Relaxed crystal structures

MoRu (P4/mmm), relaxed in r2SCAN:
{"group": "P4/mmm", "cell": {"a": 2.765, "c": 3.816}, "sites": [["Mo", "1a", 0, 0, 0], ["Ru", "1d", 0.5, 0.5, 0.5]]}

MoPt (P4/mmm), relaxed in r2SCAN:
{"group": "P4/mmm", "cell": {"a": 2.715, "c": 4.124}, "sites": [["Mo", "1a", 0, 0, 0], ["Pt", "1d", 0.5, 0.5, 0.5]]}

ScZr (P4/mmm), relaxed in PBEsol:
{"group": "P4/mmm", "cell": {"a": 3.151, "c": 4.529}, "sites": [["Zr", "1a", 0, 0, 0], ["Sc", "1d", 0.5, 0.5, 0.5]]}

NbOs (P4/mmm), relaxed in PBEsol:
{"group": "P4/mmm", "cell": {"a": 3.035, "c": 3.421}, "sites": [["Nb", "1a", 0, 0, 0], ["Os", "1d", 0.5, 0.5, 0.5]]}

HfZr (P4/mmm), relaxed in r2SCAN:
{"group": "P4/mmm", "cell": {"a": 3.183, "c": 4.504}, "sites": [["Zr", "1a", 0, 0, 0], ["Hf", "1d", 0.5, 0.5, 0.5]]}

TaRh (P4/mmm), relaxed in PBEsol:
{"group": "P4/mmm", "cell": {"a": 2.839, "c": 3.814}, "sites": [["Ta", "1a", 0, 0, 0], ["Rh", "1d", 0.5, 0.5, 0.5]]}

PbBi (P4/mmm), relaxed in PBEsol:
{"group": "P4/mmm", "cell": {"a": 3.523, "c": 4.9}, "sites": [["Pb", "1a", 0, 0, 0], ["Bi", "1d", 0.5, 0.5, 0.5]]}

LaTh (P4/mmm), relaxed in r2SCAN:
{"group": "P4/mmm", "cell": {"a": 3.589, "c": 5.247}, "sites": [["Th", "1a", 0, 0, 0], ["La", "1d", 0.5, 0.5, 0.5]]}

LaY (P4/mmm), relaxed in r2SCAN:
{"group": "P4/mmm", "cell": {"a": 3.794, "c": 4.908}, "sites": [["Y", "1a", 0, 0, 0], ["La", "1d", 0.5, 0.5, 0.5]]}

ZrCd (P4/mmm), relaxed in PBEsol:
{"group": "P4/mmm", "cell": {"a": 3.07, "c": 4.366}, "sites": [["Zr", "1a", 0, 0, 0], ["Cd", "1d", 0.5, 0.5, 0.5]]}

HfHg (P4/mmm), relaxed in r2SCAN:
{"group": "P4/mmm", "cell": {"a": 3.137, "c": 4.188}, "sites": [["Hf", "1a", 0, 0, 0], ["Hg", "1d", 0.5, 0.5, 0.5]]}
